Relaxed point defects in SnW2O8 (P2/c)

Each is one defect in a periodic cell, named by the atoms that it adds and removes. Nearby atoms may have rearranged, and its site needn't be the most stable one. Unless it was free, the lattice is the bulk crystal's, which may come from another functional.

W in place of one Sn atom (O64Sn7W17, charge +1, atomic moments summing to 1 μB), loosely relaxed in r2SCAN:
88
Lattice="0.0773 5.8191 9.4113 -0.0773 5.8191 -9.4113 -9.8876 5.8191 -0.0049" pbc="T T T"
W -1.301 6.746 -7.055
O -2.866 6.841 -5.986
O -0.691 5.278 -5.891
O -5.584 11.062 -5.856
O -7.927 12.56 -5.946
O -7.758 9.369 -5.759
O -5.367 8.134 -5.702
O -0.488 8.095 -5.736
O -2.836 9.402 -5.741
W -6.293 9.772 -4.853
W -1.347 3.939 -4.841
W -3.696 7.753 -4.557
W -8.653 13.516 -4.585
O -7.163 8.108 -3.654
O -2.214 8.116 -3.663
O -9.549 9.345 -3.716
O -4.601 9.328 -3.696
O -4.341 6.404 -3.604
O -9.353 12.221 -3.579
O -2.053 4.925 -3.496
O -7 10.736 -3.488
Sn -8.688 10.673 -2.363
Sn -3.728 4.823 -2.346
Sn -3.726 10.674 -2.34
O -5.405 4.916 -1.215
O -0.476 4.924 -1.21
O -3.081 6.415 -1.174
O -5.414 10.736 -1.214
O -0.472 10.745 -1.203
O -8.034 12.242 -1.172
O -8.07 6.403 -1.099
O -3.057 12.219 -1.122
O -0.311 2.296 -1.035
O -2.847 3.514 -0.963
O -5.248 8.109 -1.047
O -0.306 8.142 -1.037
O -7.811 9.329 -1.006
O -2.861 9.345 -0.987
O -5.219 13.919 -1.035
O -7.799 15.164 -0.995
W -3.774 7.7 -0.151
W -8.716 7.753 -0.146
W -8.712 13.529 -0.145
W -3.758 13.515 -0.117
W -1.177 9.759 0.142
W -6.116 3.952 0.152
W -1.18 3.969 0.162
W -6.119 9.772 0.151
O -2.039 2.276 1.039
O -7.045 8.134 0.999
O -2.096 8.145 0.997
O -9.577 9.403 1.038
O -7.041 13.953 0.988
O -4.65 3.548 1.064
O -4.653 9.371 1.056
O -9.594 15.196 1.054
O -6.819 5.244 1.159
O -1.89 5.252 1.172
O -4.48 6.741 1.216
O -6.829 11.062 1.155
O -1.831 11.096 1.196
O -9.434 12.566 1.209
O -4.483 12.559 1.244
O -9.544 6.842 1.284
Sn -6.155 6.814 2.355
Sn -1.223 6.825 2.357
Sn -6.179 12.634 2.353
O -0.558 5.251 3.54
O -2.898 6.746 3.501
O -5.514 11.064 3.549
O -7.853 12.559 3.494
O -7.684 9.368 3.644
O -5.293 8.135 3.721
O -0.35 8.145 3.717
O -2.739 9.376 3.652
W -1.268 3.97 4.552
W -6.217 9.772 4.557
W -3.622 7.71 4.854
W -8.56 13.519 4.86
O -7.115 8.1 5.745
O -9.488 9.335 5.671
O -4.535 9.345 5.703
O -2.142 8.142 5.752
O -1.974 4.925 5.922
O -4.301 6.424 5.882
O -6.93 10.736 5.923
O -9.253 12.234 5.883
Sn -8.605 10.643 7.054

Sn in place of one O atom (O63Sn9W16, charge +2), loosely relaxed in r2SCAN:
88
Lattice="0.0773 5.8191 9.4113 -0.0773 5.8191 -9.4113 -9.8876 5.8191 -0.0049" pbc="T T T"
Sn -1.248 6.8 -7.085
O -0.604 5.225 -5.855
O -5.564 11.082 -5.856
O -7.904 12.502 -5.926
O -2.815 6.701 -5.812
O -5.425 8.185 -5.76
O -0.399 8.114 -5.69
O -2.801 9.257 -5.731
O -7.767 9.407 -5.738
W -1.328 3.943 -4.857
W -6.299 9.822 -4.838
W -3.852 7.654 -4.706
W -8.555 13.533 -4.603
O -7.16 8.136 -3.653
O -9.553 9.34 -3.694
O -4.602 9.326 -3.743
O -2.033 4.996 -3.457
O -4.337 6.453 -3.48
O -2.037 10.599 -3.498
O -7.003 10.801 -3.48
O -9.393 12.273 -3.525
Sn -1.5 7.206 -2.678
Sn -3.74 10.641 -2.376
Sn -3.765 4.774 -2.342
Sn -8.655 10.633 -2.343
O -5.406 4.955 -1.203
O -0.476 4.981 -1.235
O -8.005 6.412 -1.184
O -2.998 6.428 -1.189
O -5.407 10.726 -1.211
O -0.48 10.746 -1.216
O -8.025 12.246 -1.169
O -0.269 2.324 -1.064
O -5.249 8.086 -1.062
O -0.291 8.097 -1.087
O -2.809 9.264 -1.078
O -3.081 12.196 -1.148
O -5.218 13.935 -1.051
O -2.843 3.507 -0.991
O -7.777 9.339 -0.989
O -7.794 15.163 -0.996
W -8.696 7.692 -0.163
W -3.819 7.705 -0.099
W -8.657 13.527 -0.108
W -3.758 13.503 -0.137
W -6.109 3.962 0.144
W -1.166 3.95 0.143
W -6.124 9.759 0.134
W -1.201 9.781 0.138
O -2.074 2.309 0.993
O -7.033 8.119 0.986
O -2.106 8.133 0.979
O -4.635 9.305 1.033
O -9.587 9.368 1.044
O -7.025 13.94 0.982
O -9.611 15.156 1.009
O -4.646 3.548 1.051
O -1.863 5.245 1.149
O -6.832 5.228 1.163
O -9.404 6.709 1.188
O -4.47 6.654 1.217
O -6.816 11.035 1.165
O -1.898 11.049 1.172
O -9.408 12.556 1.213
O -4.473 12.559 1.244
Sn -6.153 6.8 2.34
Sn -1.219 6.841 2.335
Sn -6.185 12.615 2.333
O -0.555 5.244 3.501
O -2.867 6.734 3.506
O -7.846 12.576 3.484
O -2.722 9.385 3.648
O -5.502 11.085 3.557
O -5.278 8.14 3.704
O -0.347 8.15 3.72
O -7.677 9.326 3.663
W -1.228 3.944 4.491
W -6.189 9.782 4.556
W -3.614 7.702 4.837
W -8.551 13.532 4.856
O -9.506 9.288 5.717
O -4.543 9.351 5.681
O -7.05 8.085 5.766
O -2.172 8.176 5.772
O -9.247 12.219 5.846
O -4.285 6.412 5.86
O -6.93 10.722 5.908
Sn -8.607 10.657 7.06

Sn in place of one O atom (O63Sn9W16, charge +4), loosely relaxed in r2SCAN:
88
Lattice="0.0773 5.8191 9.4113 -0.0773 5.8191 -9.4113 -9.8876 5.8191 -0.0049" pbc="T T T"
Sn -1.275 6.828 -7.066
O -2.944 6.716 -5.85
O -7.894 12.468 -5.898
O -0.651 5.273 -5.816
O -5.415 8.078 -5.753
O -7.754 9.415 -5.757
O -5.555 11.037 -5.841
O -0.398 8.108 -5.636
O -2.727 9.188 -5.51
W -1.338 3.946 -4.855
W -6.327 9.815 -4.803
W -3.9 7.728 -4.732
W -8.536 13.508 -4.601
O -7.151 8.147 -3.673
O -9.553 9.348 -3.706
O -4.563 9.316 -3.709
O -4.327 6.475 -3.548
O -1.978 10.641 -3.462
O -7.037 10.828 -3.497
O -9.443 12.305 -3.463
O -2.032 5.036 -3.442
Sn -1.487 7.161 -2.705
Sn -3.706 10.69 -2.351
Sn -3.765 4.764 -2.345
Sn -8.677 10.61 -2.323
O -5.397 4.963 -1.202
O -0.499 5.008 -1.236
O -8.003 6.425 -1.151
O -2.948 6.456 -1.242
O -5.401 10.694 -1.241
O -0.475 10.734 -1.231
O -8.036 12.238 -1.169
O -5.245 8.039 -1.067
O -0.351 8.03 -1.135
O -2.826 9.282 -1.077
O -3.06 12.22 -1.131
O -5.216 13.944 -1.056
O -0.278 2.337 -1.042
O -2.849 3.522 -0.975
O -7.773 9.318 -1.001
O -7.804 15.151 -1.014
W -8.711 7.701 -0.131
W -3.803 7.699 -0.113
W -8.679 13.525 -0.143
W -3.765 13.518 -0.126
W -6.113 3.951 0.133
W -6.114 9.722 0.105
W -1.217 9.799 0.124
W -1.173 3.964 0.154
O -2.094 2.343 1.027
O -7.016 8.102 0.998
O -2.11 8.144 0.968
O -4.607 9.299 0.994
O -9.586 9.391 1.046
O -7.054 13.922 0.955
O -9.617 15.131 0.958
O -4.668 3.538 1.067
O -1.863 5.267 1.149
O -6.846 10.987 1.12
O -6.826 5.216 1.16
O -9.418 6.734 1.227
O -4.449 6.664 1.198
O -1.878 11.063 1.178
O -9.414 12.553 1.182
O -4.496 12.552 1.232
Sn -6.139 6.768 2.34
Sn -1.215 6.867 2.317
Sn -6.235 12.549 2.266
O -0.528 5.262 3.488
O -2.846 6.741 3.505
O -5.534 11.054 3.518
O -7.855 12.584 3.47
O -2.727 9.402 3.646
O -5.276 8.113 3.694
O -0.345 8.171 3.71
O -7.696 9.282 3.684
W -1.096 4.004 4.571
W -6.19 9.767 4.551
W -3.611 7.7 4.828
W -8.557 13.536 4.842
O -9.447 9.324 5.728
O -4.546 9.355 5.663
O -7.037 8.054 5.77
O -2.178 8.207 5.769
O -9.238 12.226 5.838
O -4.265 6.402 5.853
O -6.916 10.722 5.895
Sn -8.568 10.7 7.086

Sn in place of one O atom (O63Sn9W16, charge +6), loosely relaxed in r2SCAN:
88
Lattice="0.0773 5.8191 9.4113 -0.0773 5.8191 -9.4113 -9.8876 5.8191 -0.0049" pbc="T T T"
Sn -1.48 6.491 -7.301
O -0.69 5.242 -5.878
O -2.883 6.773 -5.902
O -8.02 12.615 -5.893
O -7.685 9.172 -5.759
O -2.721 9.444 -5.753
O -5.654 11.043 -5.823
O -5.271 8.125 -5.657
W -1.346 3.91 -4.857
W -6.271 9.736 -4.803
W -3.631 7.738 -4.579
W -8.501 13.467 -4.389
O -2.078 8.258 -3.713
O -9.543 9.25 -3.701
O -4.579 9.345 -3.696
O -4.27 6.465 -3.551
O -7.157 8.001 -3.63
O -2.044 4.85 -3.476
O -7.055 10.656 -3.472
O -9.305 12.198 -3.452
Sn -3.729 4.837 -2.344
Sn -8.709 10.573 -2.297
Sn -3.853 10.697 -2.301
O -0.441 10.589 -1.338
O -5.429 4.875 -1.221
O -3.124 6.377 -1.15
O -5.515 10.778 -1.161
O -3.096 12.215 -1.151
O -0.501 4.873 -1.129
O -8.03 6.412 -1.106
O -0.301 7.958 -1.099
O -2.921 9.256 -1.101
O -8.04 12.143 -1.064
O -5.29 13.886 -1.052
O -2.887 3.51 -0.954
O -5.367 8.13 -0.994
O -7.826 15.079 -1.008
O -0.311 2.314 -0.892
O -7.844 9.313 -0.907
W -3.832 13.49 -0.152
W -3.848 7.64 -0.141
W -8.719 13.49 -0.144
W -8.71 7.665 -0.049
W -1.222 9.601 -0.037
W -1.302 3.897 0.138
W -6.1 9.694 0.136
W -6.143 3.934 0.158
O -2.168 8.041 0.904
O -2.132 2.247 1.014
O -2.026 10.846 0.971
O -7.074 13.923 1.005
O -9.711 15.008 1.007
O -4.693 3.486 1.074
O -7.09 8.141 1.093
O -4.641 9.366 1.052
O -6.857 5.218 1.164
O -1.874 5.178 1.209
O -4.544 6.703 1.222
O -9.603 9.372 1.225
O -4.484 12.465 1.214
O -9.475 6.703 1.298
O -6.924 10.979 1.299
O -9.436 12.372 1.289
Sn -1.329 6.88 2.346
Sn -6.214 6.765 2.391
Sn -8.632 10.717 2.381
Sn -6.088 12.734 2.365
O -7.826 12.371 3.447
O -0.438 5.177 3.508
O -2.919 6.622 3.531
O -2.718 9.292 3.637
O -7.672 9.399 3.647
O -5.454 11.069 3.556
O -5.308 8.132 3.708
O -0.343 8.082 3.713
W -6.05 9.779 4.574
W -1.37 4.093 4.775
W -3.619 7.649 4.863
W -8.552 13.509 4.876
O -9.52 9.222 5.446
O -4.5 9.354 5.685
O -6.95 8.031 5.841
O -2.161 8.056 5.766
O -9.22 12.123 5.799
O -4.406 6.422 5.881
O -6.88 10.677 5.901
O -2.054 5.162 5.973
Sn -8.498 10.692 7.099

Sn in place of one O atom (O63Sn9W16, charge -2), loosely relaxed in r2SCAN:
88
Lattice="0.0773 5.8191 9.4113 -0.0773 5.8191 -9.4113 -9.8876 5.8191 -0.0049" pbc="T T T"
Sn -1.259 6.796 -7.043
O -0.593 5.215 -5.914
O -2.946 6.689 -5.914
O -5.397 10.834 -5.918
O -5.363 8.06 -5.759
O -7.779 9.345 -5.784
O -2.779 9.348 -5.756
O -7.937 12.441 -5.752
O -0.393 8.179 -5.731
W -6.293 9.755 -4.855
W -1.336 3.972 -4.849
W -3.756 7.749 -4.701
W -8.609 13.578 -4.583
O -9.626 9.247 -3.867
O -7.204 8.124 -3.69
O -2.193 8.13 -3.675
O -4.583 9.345 -3.729
O -4.427 6.543 -3.633
O -6.859 10.881 -3.594
O -1.919 5.125 -3.538
O -9.624 12.541 -3.422
Sn -8.621 10.607 -2.38
Sn -3.713 10.688 -2.391
Sn -3.892 4.94 -2.161
Sn -1.514 6.841 -2.157
O -5.684 4.92 -1.157
O -8.047 6.443 -1.177
O -5.209 7.977 -1.243
O -5.328 10.646 -1.19
O -0.473 10.798 -1.183
O -0.25 2.476 -1.079
O -0.741 5.138 -1.08
O -0.259 8.152 -1.125
O -2.788 9.381 -1.083
O -3.064 12.226 -1.141
O -7.915 12.29 -1.053
O -7.655 9.268 -1.004
O -5.271 13.863 -1.026
O -7.858 15.151 -0.954
O -2.858 3.442 -0.893
W -3.716 7.602 -0.335
W -8.697 7.733 -0.13
W -8.663 13.517 -0.059
W -3.793 13.504 -0.12
W -6.084 9.596 0.088
W -1.212 9.786 0.139
W -6.198 3.898 0.219
W -1.21 3.906 0.206
O -4.143 6.299 0.767
O -7.091 8.089 0.947
O -2.076 8.094 0.895
O -4.591 8.933 0.962
O -9.54 9.397 1.034
O -9.639 15.153 1.047
O -2.086 2.262 1.06
O -4.668 3.477 1.065
O -7.064 13.858 1.059
O -9.448 6.729 1.184
O -6.688 10.878 1.179
O -1.912 11.04 1.186
O -9.505 12.496 1.168
O -6.957 5.083 1.265
O -1.905 5.123 1.323
O -4.465 12.486 1.251
Sn -5.939 6.736 2.315
Sn -1.304 6.816 2.329
Sn -6.15 12.504 2.346
O -7.848 12.498 3.43
O -0.547 5.282 3.538
O -2.954 6.791 3.52
O -0.396 8.11 3.606
O -5.49 11.015 3.602
O -7.673 9.321 3.713
O -2.782 9.408 3.691
O -5.25 8.203 3.921
W -1.22 3.995 4.552
W -6.195 9.761 4.665
W -8.582 13.518 4.766
W -3.613 7.79 4.902
O -9.511 9.444 5.707
O -2.134 8.264 5.809
O -4.539 9.426 5.836
O -9.257 12.249 5.829
O -1.972 4.982 5.874
O -4.282 6.478 5.916
O -7.117 8.162 5.854
O -6.94 10.795 5.962
Sn -8.611 10.691 7.088

Sn in place of one O atom (O63Sn9W16, charge +3, atomic moments summing to 0.9 μB), loosely relaxed in r2SCAN:
88
Lattice="0.0773 5.8191 9.4113 -0.0773 5.8191 -9.4113 -9.8876 5.8191 -0.0049" pbc="T T T"
Sn -1.279 6.823 -7.063
O -2.892 6.691 -5.877
O -5.558 11.065 -5.862
O -7.895 12.481 -5.905
O -0.624 5.251 -5.828
O -5.439 8.141 -5.732
O -7.766 9.404 -5.748
O -0.385 8.11 -5.645
O -2.731 9.197 -5.574
W -1.335 3.946 -4.858
W -6.313 9.825 -4.829
W -3.88 7.667 -4.705
W -8.538 13.516 -4.598
O -7.169 8.146 -3.654
O -9.56 9.345 -3.701
O -4.62 9.338 -3.732
O -4.346 6.439 -3.501
O -1.997 10.619 -3.472
O -7.028 10.818 -3.494
O -9.413 12.293 -3.48
O -2.03 5.012 -3.443
Sn -1.485 7.169 -2.701
Sn -3.734 10.653 -2.381
Sn -3.773 4.767 -2.348
Sn -8.662 10.612 -2.334
O -5.404 4.959 -1.199
O -0.487 5.003 -1.239
O -8.008 6.422 -1.154
O -2.958 6.447 -1.22
O -5.405 10.709 -1.222
O -0.475 10.732 -1.23
O -8.027 12.237 -1.164
O -3.079 12.201 -1.151
O -0.272 2.339 -1.052
O -0.33 8.04 -1.113
O -5.248 8.058 -1.062
O -2.826 9.274 -1.078
O -5.217 13.945 -1.057
O -2.848 3.519 -0.988
O -7.774 9.332 -0.984
O -7.804 15.154 -1.008
W -8.708 7.702 -0.135
W -3.808 7.701 -0.113
W -8.669 13.524 -0.131
W -3.76 13.506 -0.139
W -6.112 3.952 0.141
W -1.173 3.962 0.145
W -6.119 9.748 0.127
W -1.212 9.791 0.124
O -2.086 2.333 1
O -7.025 8.115 1
O -2.11 8.14 0.972
O -4.614 9.301 1.009
O -9.59 9.389 1.044
O -7.043 13.929 0.965
O -9.616 15.137 0.974
O -4.659 3.543 1.061
O -1.863 5.263 1.143
O -6.831 5.222 1.159
O -9.424 6.736 1.219
O -4.459 6.665 1.198
O -6.821 11.02 1.151
O -1.878 11.059 1.167
O -9.412 12.553 1.192
O -4.489 12.557 1.227
Sn -6.146 6.784 2.337
Sn -1.216 6.86 2.322
Sn -6.201 12.597 2.315
O -0.529 5.261 3.483
O -2.854 6.735 3.499
O -5.516 11.064 3.535
O -7.853 12.576 3.479
O -2.727 9.395 3.646
O -5.275 8.125 3.692
O -0.351 8.163 3.711
O -7.684 9.296 3.677
W -1.129 3.99 4.541
W -6.185 9.775 4.555
W -3.612 7.698 4.827
W -8.554 13.536 4.848
O -9.46 9.314 5.726
O -4.545 9.344 5.669
O -4.275 6.405 5.85
O -7.037 8.072 5.772
O -2.175 8.189 5.765
O -9.245 12.223 5.843
O -6.918 10.727 5.899
Sn -8.578 10.691 7.075

Sn in place of one O atom (O63Sn9W16, charge +5, atomic moments summing to 0.7 μB), loosely relaxed in r2SCAN:
88
Lattice="0.0773 5.8191 9.4113 -0.0773 5.8191 -9.4113 -9.8876 5.8191 -0.0049" pbc="T T T"
Sn -1.295 6.82 -7.048
O -2.99 6.713 -5.883
O -5.55 11.038 -5.859
O -7.898 12.468 -5.911
O -0.665 5.269 -5.806
O -5.458 8.078 -5.79
O -7.774 9.433 -5.747
O -0.409 8.098 -5.614
O -2.704 9.128 -5.406
W -1.343 3.918 -4.874
W -3.959 7.739 -4.784
W -6.334 9.83 -4.816
W -8.534 13.504 -4.613
O -7.148 8.154 -3.676
O -9.555 9.343 -3.701
O -4.58 9.316 -3.726
O -4.285 6.532 -3.53
O -7.001 10.85 -3.495
O -9.397 12.256 -3.478
O -2.068 5.033 -3.449
O -1.962 10.644 -3.447
Sn -3.818 4.751 -2.363
Sn -1.285 6.768 -2.404
Sn -3.705 10.688 -2.357
Sn -8.618 10.569 -2.329
O -0.501 5.084 -1.288
O -5.427 4.99 -1.213
O -2.979 6.428 -1.222
O -5.398 10.703 -1.237
O -0.471 10.753 -1.228
O -8.046 12.241 -1.162
O -0.254 2.405 -1.054
O -8.011 6.435 -1.144
O -5.248 8.053 -1.066
O -0.329 8.063 -1.122
O -2.829 9.291 -1.072
O -3.067 12.233 -1.143
O -5.225 13.962 -1.072
O -2.85 3.53 -1
O -7.754 9.315 -0.996
O -7.796 15.156 -1.01
W -8.703 7.708 -0.119
W -3.811 7.722 -0.103
W -8.644 13.534 -0.113
W -3.779 13.529 -0.145
W -6.114 3.97 0.132
W -6.105 9.728 0.106
W -1.215 9.808 0.116
W -1.184 3.936 0.154
O -2.091 2.368 1.026
O -4.658 3.561 1.049
O -7.023 8.108 0.995
O -2.104 8.139 0.956
O -4.602 9.304 1.004
O -9.584 9.43 1.038
O -7.042 13.936 0.966
O -9.615 15.131 0.954
O -1.85 5.274 1.109
O -6.864 10.982 1.115
O -6.838 5.227 1.156
O -4.452 6.676 1.198
O -9.447 6.765 1.225
O -1.877 11.07 1.175
O -9.407 12.554 1.188
O -4.512 12.565 1.212
Sn -6.141 6.769 2.335
Sn -1.216 6.867 2.31
Sn -6.249 12.529 2.253
O -0.542 5.253 3.477
O -2.845 6.734 3.498
O -5.535 11.061 3.521
O -7.861 12.588 3.467
O -2.729 9.397 3.622
O -5.282 8.115 3.685
O -0.348 8.168 3.707
O -7.714 9.279 3.679
W -6.203 9.768 4.542
W -1.058 4.01 4.603
W -3.622 7.692 4.812
W -8.555 13.534 4.846
O -4.562 9.354 5.643
O -9.44 9.321 5.739
O -4.264 6.396 5.843
O -7.038 8.054 5.759
O -2.195 8.222 5.758
O -9.235 12.219 5.837
O -6.919 10.722 5.888
Sn -8.562 10.702 7.096

Sn in place of one W atom (O64Sn9W15, charge -4), loosely relaxed in r2SCAN:
88
Lattice="0.0773 5.8191 9.4113 -0.0773 5.8191 -9.4113 -9.8876 5.8191 -0.0049" pbc="T T T"
Sn -1.321 6.772 -7.1
O -0.633 5.226 -5.868
O -2.993 6.672 -5.937
O -7.874 12.574 -5.935
O -0.454 8.081 -5.804
O -2.85 9.295 -5.82
O -7.751 9.361 -5.781
O -5.592 11.036 -5.832
O -5.393 8.091 -5.714
W -1.337 3.941 -4.851
W -6.287 9.745 -4.839
W -3.712 7.682 -4.614
W -8.641 13.559 -4.603
O -2.24 8.088 -3.699
O -4.606 9.33 -3.732
O -9.553 9.39 -3.737
O -4.419 6.41 -3.598
O -7.178 8.143 -3.644
O -9.317 12.247 -3.583
O -2.075 4.908 -3.528
O -6.998 10.755 -3.5
Sn -8.678 10.686 -2.361
Sn -3.745 4.892 -2.308
Sn -3.722 10.617 -2.329
O -2.915 6.312 -1.262
O -5.442 4.894 -1.161
O -0.472 4.944 -1.225
O -5.376 10.867 -1.215
O -3.032 12.232 -1.181
O -8.027 12.256 -1.173
O -0.31 2.337 -1.056
O -7.92 6.56 -1.12
O -0.238 8.175 -1.067
O -5.393 8.253 -1.083
O -0.598 10.867 -1.094
O -2.86 3.472 -1.011
O -2.804 9.349 -1.011
O -7.847 9.406 -0.99
O -5.244 13.893 -1.036
O -7.687 15.066 -0.85
W -8.722 7.749 -0.111
Sn -3.749 7.654 -0.12
W -8.69 13.54 -0.115
W -3.769 13.487 -0.143
W -6.056 9.688 0.041
W -1.211 3.953 0.104
W -6.114 3.925 0.221
W -1.195 9.773 0.161
O -2.099 2.292 0.979
O -2.053 8.087 1.024
O -9.568 15.174 1.045
O -4.61 3.469 1.081
O -7.115 8.171 1.054
O -4.687 9.344 1.115
O -9.656 9.378 1.065
O -6.793 11.023 1.09
O -7.007 13.894 1.094
O -6.889 5.163 1.238
O -1.904 5.217 1.159
O -9.455 6.686 1.181
O -9.418 12.527 1.227
O -4.439 12.497 1.215
O -4.524 6.522 1.284
O -1.946 10.985 1.265
Sn -6.136 6.82 2.313
Sn -1.222 6.793 2.339
Sn -6.161 12.512 2.323
O -5.401 10.968 3.431
O -0.571 5.207 3.513
O -2.864 6.694 3.542
O -7.818 12.478 3.526
O -2.729 9.322 3.649
O -0.338 8.137 3.678
O -7.68 9.391 3.677
O -5.257 8.08 3.763
W -1.29 3.908 4.514
W -6.152 9.778 4.548
W -8.553 13.538 4.807
W -3.597 7.688 4.867
O -9.595 9.251 5.554
O -4.492 9.339 5.732
O -2.114 8.109 5.766
O -7.139 8.191 5.788
O -6.702 10.881 5.809
O -9.36 12.368 5.836
O -2.009 4.884 5.868
O -4.289 6.403 5.889
Sn -8.566 10.675 7.064

Sn in place of one W atom (O64Sn9W15, charge -2), loosely relaxed in r2SCAN:
88
Lattice="0.0773 5.8191 9.4113 -0.0773 5.8191 -9.4113 -9.8876 5.8191 -0.0049" pbc="T T T"
Sn -1.295 6.812 -7.069
O -0.627 5.228 -5.887
O -2.97 6.717 -5.933
O -5.616 11.042 -5.851
O -7.876 12.567 -5.919
O -7.769 9.33 -5.771
O -2.795 9.354 -5.786
O -5.386 8.102 -5.734
O -0.415 8.12 -5.695
W -1.331 3.943 -4.863
W -6.292 9.741 -4.865
W -3.707 7.698 -4.59
W -8.619 13.519 -4.573
O -7.174 8.088 -3.66
O -2.234 8.105 -3.677
O -9.547 9.328 -3.728
O -4.607 9.34 -3.745
O -4.42 6.42 -3.593
O -9.323 12.219 -3.571
O -2.05 4.913 -3.534
O -7.005 10.715 -3.504
Sn -8.675 10.646 -2.36
Sn -3.71 4.902 -2.31
Sn -3.754 10.631 -2.326
O -5.439 4.926 -1.199
O -0.464 4.906 -1.222
O -2.883 6.31 -1.246
O -8.018 6.42 -1.16
O -0.447 10.748 -1.211
O -5.402 10.88 -1.207
O -8.027 12.236 -1.19
O -3.037 12.237 -1.174
O -0.281 8.115 -1.072
O -5.38 8.274 -1.078
O -5.244 13.915 -1.053
O -0.314 2.286 -1.043
O -2.854 3.477 -0.998
O -7.852 9.348 -1.001
O -2.798 9.372 -1.015
O -7.792 15.146 -1.003
W -3.771 13.502 -0.157
W -8.717 7.712 -0.139
Sn -3.741 7.66 -0.135
W -8.714 13.512 -0.149
W -1.206 3.95 0.126
W -6.055 9.7 0.06
W -1.183 9.76 0.134
W -6.131 3.951 0.16
O -2.104 2.304 0.999
O -7.11 8.143 1.02
O -2.035 8.129 1.017
O -7.043 13.932 0.984
O -9.583 15.162 1.03
O -4.658 3.523 1.053
O -9.637 9.343 1.052
O -4.686 9.388 1.128
O -6.812 11.034 1.109
O -6.889 5.187 1.186
O -1.881 5.217 1.183
O -9.434 6.719 1.211
O -1.869 11.052 1.159
O -9.428 12.53 1.2
O -4.461 12.538 1.219
O -4.491 6.564 1.31
Sn -6.131 6.826 2.303
Sn -1.23 6.802 2.345
Sn -6.182 12.555 2.296
O -2.874 6.72 3.54
O -7.84 12.521 3.491
O -0.558 5.231 3.553
O -2.724 9.342 3.643
O -5.492 11.043 3.558
O -0.341 8.106 3.709
O -7.658 9.362 3.675
O -5.284 8.129 3.766
W -1.266 3.942 4.566
W -6.18 9.762 4.582
W -8.56 13.498 4.835
W -3.603 7.705 4.872
O -9.47 9.339 5.693
O -4.503 9.366 5.734
O -7.093 8.111 5.783
O -2.125 8.122 5.77
O -2 4.907 5.907
O -4.297 6.415 5.881
O -6.913 10.74 5.931
O -9.26 12.216 5.862
Sn -8.587 10.653 7.068

Sn in place of one W atom (O64Sn9W15, charge -1, atomic moments summing to 0.8 μB), loosely relaxed in r2SCAN:
88
Lattice="0.0773 5.8191 9.4113 -0.0773 5.8191 -9.4113 -9.8876 5.8191 -0.0049" pbc="T T T"
Sn -1.294 6.816 -7.07
O -0.628 5.235 -5.888
O -2.968 6.725 -5.933
O -7.882 12.562 -5.93
O -7.749 9.347 -5.756
O -2.792 9.363 -5.778
O -5.592 11.051 -5.837
O -5.365 8.132 -5.708
O -0.408 8.126 -5.706
W -1.33 3.948 -4.867
W -6.282 9.761 -4.842
W -3.685 7.702 -4.581
W -8.612 13.521 -4.576
O -2.215 8.114 -3.672
O -9.545 9.336 -3.723
O -4.595 9.334 -3.709
O -4.411 6.423 -3.59
O -7.167 8.102 -3.644
O -9.323 12.23 -3.57
O -2.049 4.903 -3.529
O -7.001 10.733 -3.486
Sn -8.686 10.66 -2.364
Sn -3.7 10.653 -2.355
Sn -3.712 4.899 -2.315
O -2.884 6.315 -1.254
O -5.441 4.921 -1.209
O -0.467 4.903 -1.218
O -8.023 6.417 -1.173
O -5.404 10.637 -1.239
O -0.449 10.744 -1.22
O -8.012 12.227 -1.178
O -3.079 12.223 -1.158
O -0.335 2.271 -1.069
O -5.462 8.11 -1.084
O -0.279 8.113 -1.061
O -5.256 13.908 -1.052
O -2.863 3.478 -0.997
O -7.858 9.35 -0.99
O -2.821 9.369 -1.013
O -7.79 15.146 -1.003
W -8.751 7.702 -0.167
Sn -3.67 7.666 -0.108
W -8.707 13.512 -0.149
W -3.786 13.513 -0.147
W -1.221 3.96 0.131
W -1.165 9.769 0.141
W -6.137 3.962 0.158
W -6.167 9.751 0.163
O -2.111 2.306 0.999
O -7.088 8.135 0.989
O -2.015 8.146 1.04
O -9.644 9.336 1.037
O -7.044 13.941 0.99
O -9.57 15.184 1.034
O -4.665 3.519 1.052
O -4.723 9.339 1.081
O -6.896 5.193 1.188
O -1.882 5.234 1.183
O -4.547 6.553 1.235
O -9.436 6.719 1.199
O -6.845 11.084 1.156
O -1.868 11.06 1.153
O -9.419 12.541 1.206
O -4.487 12.532 1.217
Sn -6.131 6.807 2.324
Sn -6.165 12.629 2.345
Sn -1.211 6.807 2.361
O -0.536 5.23 3.538
O -2.886 6.728 3.514
O -5.495 11.057 3.543
O -7.832 12.541 3.499
O -2.724 9.347 3.641
O -5.279 8.132 3.743
O -0.33 8.116 3.714
O -7.647 9.359 3.659
W -1.247 3.943 4.549
W -6.174 9.77 4.57
W -3.602 7.705 4.864
W -8.555 13.512 4.851
O -9.458 9.336 5.686
O -4.501 9.361 5.719
O -7.081 8.109 5.769
O -2.122 8.106 5.757
O -1.957 4.925 5.898
O -4.299 6.412 5.883
O -6.909 10.738 5.921
O -9.252 12.219 5.861
Sn -8.585 10.646 7.056
